Relaxed surfaces of CsAlGd2Ta2O10 (P21/c)

Miller indices refer to the conventional cell with roughly a = 15.0 Å, b = 5.3 Å, c = 5.4 Å, beta = 90.5°. A slab's termination, or an adsorbate's site, needn't be the most stable one. Unless it was free, the lattice is the bulk crystal's, which may come from another functional.

A (110) slab (6 Al, 6 Cs, 12 Gd, 60 O and 12 Ta atoms), relaxed in r2SCAN+rVV10 with the first 56 atoms held:
96
Lattice="5.3837 0 0 0.2615 15.9521 0 0 0 33.3174" pbc="T T F"
O 1.551 0.224 12.56
O 0.123 2.807 12.551
O 1.402 8.809 12.775
Cs 2.823 4.443 12.878
Al 2.953 12.419 12.878
O 4.243 0.076 12.981
O 0.139 6.078 13.205
O 4.094 8.661 13.196
Gd 0.53 14.149 13.463
O 1.396 11.754 13.833
O 2.846 14.004 13.882
Ta 0.231 7.651 14.018
O 4.088 11.617 14.22
Ta 2.723 0.346 14.255
O 2.814 2.081 14.609
Gd 2.684 9.821 14.751
O 1.964 7.467 14.975
O 1.251 15.841 15.115
O 0.369 9.671 15.168
Cs 0.131 3.559 15.381
Al 0.261 11.535 15.381
O 4.656 7.23 15.647
O 5.537 13.4 15.594
O 3.943 15.603 15.787
Gd 3.222 13.249 16.012
O 2.831 5.038 16.153
Ta 2.922 6.772 16.508
O 1.819 11.453 16.542
Ta 0.292 15.42 16.745
O 3.061 9.066 16.88
O 4.511 11.317 16.929
Gd 5.376 8.922 17.299
O 0.123 1.04 17.558
O 1.812 14.41 17.566
O 1.402 7.043 17.781
Cs 2.823 2.676 17.884
Al 2.953 10.652 17.884
O 4.504 14.261 17.987
O 0.139 4.312 18.211
O 4.094 6.894 18.202
Gd 0.53 12.382 18.469
O 1.396 9.987 18.839
O 2.846 12.238 18.889
Ta 0.231 5.884 19.024
O 4.088 9.85 19.226
Ta 2.984 14.532 19.261
O 2.814 0.314 19.615
Gd 2.684 8.054 19.757
O 1.964 5.701 19.981
O 1.251 14.074 20.121
O 0.369 7.904 20.174
Cs 0.131 1.793 20.387
Al 0.261 9.769 20.387
O 5.537 11.633 20.601
O 4.656 5.463 20.653
O 3.943 13.837 20.794
O 0.286 8.302 7.975
O 3.952 10.576 8.318
Ta 5.428 9.704 9.004
O 3.922 13.695 9.548
O 0.529 11.75 9.843
Gd 2.832 11.751 9.805
Cs 0.112 6.034 9.924
O 1.861 9.471 10.05
Al 5.489 13.46 10.459
O 0.636 15.263 10.497
O 4.639 9.04 10.614
O 3.808 1.319 10.654
Gd 2.919 15.208 10.769
O 2.777 6.892 11.052
Ta 2.863 8.63 11.442
O 1.83 13.235 11.558
Ta 5.255 1.169 11.787
O 3.131 10.857 11.894
O 4.584 13.03 11.994
Gd 5.41 10.706 12.306
Gd 3.234 11.506 20.984
O 2.974 3.296 21.483
O 1.863 9.683 21.452
Ta 2.802 5.072 21.552
O 4.457 9.468 21.849
Ta 0.263 13.581 21.793
O 3.231 7.211 22.146
Gd 0.172 7.15 22.284
O 1.808 12.576 22.618
O 0.373 15.146 22.638
O 1.371 5.296 22.697
Al 2.821 8.93 22.825
O 4.46 12.413 22.91
Cs 2.822 0.172 23.536
Gd 0.232 10.465 23.614
O 1.268 8.48 23.66
O 3.398 10.248 24.041
Ta 2.794 12.24 24.297
O 1.253 11.674 25.131
O 3.296 13.683 25.168

A (021) slab (10 Al, 10 Cs, 20 Gd, 100 O and 20 Ta atoms), relaxed in r2SCAN+rVV10 with the first 58 atoms held:
160
Lattice="12.0049 0 0 0.2345 15.0433 0 0 0 28.7253" pbc="T T F"
Gd 1.111 13.152 12.109
O 7.324 5.805 12.185
O 9.002 0.243 12.302
O 8.989 3.371 12.313
O 7.626 13.147 12.296
O 2.424 3.904 12.446
O 2.853 11.538 12.441
O 2.855 14.666 12.484
O 10.843 13.144 12.734
O 10.703 5.799 12.951
Gd 4.947 1.754 13.089
Ta 10.902 10.854 13.148
Ta 10.728 4.043 13.196
Cs 4.812 7.448 13.172
Al 10.932 14.97 13.172
Gd 4.678 13.143 13.255
O 10.927 9.098 13.393
O 10.786 1.753 13.61
O 6.77 0.231 13.86
O 6.772 3.359 13.904
O 7.201 10.993 13.899
O 1.999 1.75 14.048
O 0.636 11.526 14.032
O 0.622 14.654 14.043
Gd 8.514 1.745 14.236
O 2.301 9.092 14.16
O 0.325 3.89 14.275
Ta 2.306 4.034 14.375
Cs 8.401 7.439 14.363
Ta 2.491 10.844 14.351
O 4.472 10.989 14.45
Al 2.515 14.961 14.363
Gd 8.287 13.134 14.489
O 2.495 5.787 14.566
O 4.174 0.224 14.683
O 4.16 3.353 14.693
O 2.798 13.129 14.677
O 9.6 3.886 14.826
O 10.029 11.519 14.822
O 10.032 14.648 14.865
O 6.015 13.126 15.115
O 5.874 5.781 15.332
Gd 0.118 1.735 15.47
Ta 6.073 10.835 15.529
Ta 5.9 4.025 15.577
Cs 11.989 7.43 15.553
Gd 11.854 13.125 15.636
Al 6.104 14.952 15.553
O 6.098 9.08 15.774
O 5.958 1.735 15.991
O 1.941 0.212 16.241
O 1.943 3.341 16.284
O 2.373 10.975 16.28
O 9.175 1.731 16.429
O 7.812 11.507 16.413
O 7.799 14.636 16.423
O 9.477 9.074 16.54
Gd 3.685 1.727 16.617
O 7.982 5.048 7.274
Cs 1.857 7.088 8.112
O 7.633 2.056 8.413
O 0.077 4.955 8.521
Ta 8.19 3.851 8.559
Gd 2.733 13.303 8.798
O 4.631 11.552 9.044
O 4.647 14.821 9.129
O 11.715 1.646 9.185
O 4.57 3.409 9.175
O 10.519 11.495 9.222
O 9.864 3.558 9.372
O 12.08 9.071 9.402
O 2.123 11.105 9.444
Cs 5.9 7.162 9.518
O 10.445 14.619 9.503
Gd 5.702 1.564 9.566
Ta 11.934 3.51 9.568
Ta 12.156 10.851 9.703
O 0.656 13.138 9.767
Al 12.189 14.96 9.823
O 1.834 0.154 9.943
O 1.806 3.3 10
O 7.153 4.309 10.038
Gd 6.013 13.104 9.979
O 7.661 11.574 10.144
Gd 9.225 1.305 10.245
O 7.704 14.708 10.152
O 3.422 5.777 10.351
Ta 3.576 4 10.632
Ta 3.74 10.914 10.627
Gd 9.479 12.973 10.637
Cs 9.67 7.663 10.667
O 3.853 9.132 10.745
O 3.584 13.132 10.718
Al 3.72 14.977 10.844
O 3.722 1.721 11.197
O 11.649 3.53 11.504
O 11.746 0.207 11.604
O 6.838 1.794 11.59
O 7.156 9.052 11.639
O 12.108 10.957 11.578
O 5.44 11.482 11.68
O 5.469 14.696 11.728
Gd 1.399 1.786 11.841
O 5.143 3.919 11.902
Cs 1.305 7.326 11.929
Ta 7.328 10.819 11.878
Ta 7.126 4.057 11.988
Al 7.384 14.954 11.998
O 9.317 10.946 12.105
Al 9.673 14.969 16.581
O 7.497 3.954 16.666
Ta 9.697 10.815 16.697
Ta 9.508 4.027 16.809
Gd 3.417 12.999 16.831
Cs 3.47 7.494 16.879
O 11.613 11.013 16.879
O 11.268 0.211 17.143
O 11.394 3.36 17.136
O 9.718 5.768 17.138
O 4.768 3.825 17.217
O 5.275 11.595 17.235
O 9.91 13.224 17.218
O 5.221 14.578 17.194
O 1.09 13.162 17.568
Gd 6.908 13.06 17.73
Cs 7.219 7.22 17.945
Al 1.423 14.952 17.899
O 1.395 1.729 18.035
Gd 7.208 2.077 18.031
O 0.993 5.693 17.966
Ta 1.133 3.926 18.074
Ta 1.223 10.797 18.078
O 1.225 9.028 18.233
O 9.116 3.192 18.564
O 9.371 10.888 18.688
O 3.025 11.338 18.783
O 3.073 14.64 18.752
Gd 10.865 1.816 18.877
Al 4.878 14.927 18.931
O 4.312 1.633 19.025
Ta 4.703 4.126 19.067
Gd 11.273 13.34 19.084
O 4.871 5.889 19.191
O 6.6 0.092 19.309
O 2.781 3.747 19.282
Cs 11.124 7.5 19.415
O 6.518 10.597 19.513
O 0.221 11.432 19.529
O 0.34 0.041 19.613
O 9.438 0.16 19.641
O 6.311 3.399 19.608
O 5.201 13.236 19.554
O 0.303 3.25 19.733
Ta 4.697 11.429 19.672
Gd 2.162 1.571 19.967
Al 8.207 14.545 20.113
Ta 8.249 10.973 20.168
O 8.294 12.881 20.516
O 4.349 11.142 21.343
O 8.816 9.853 21.379
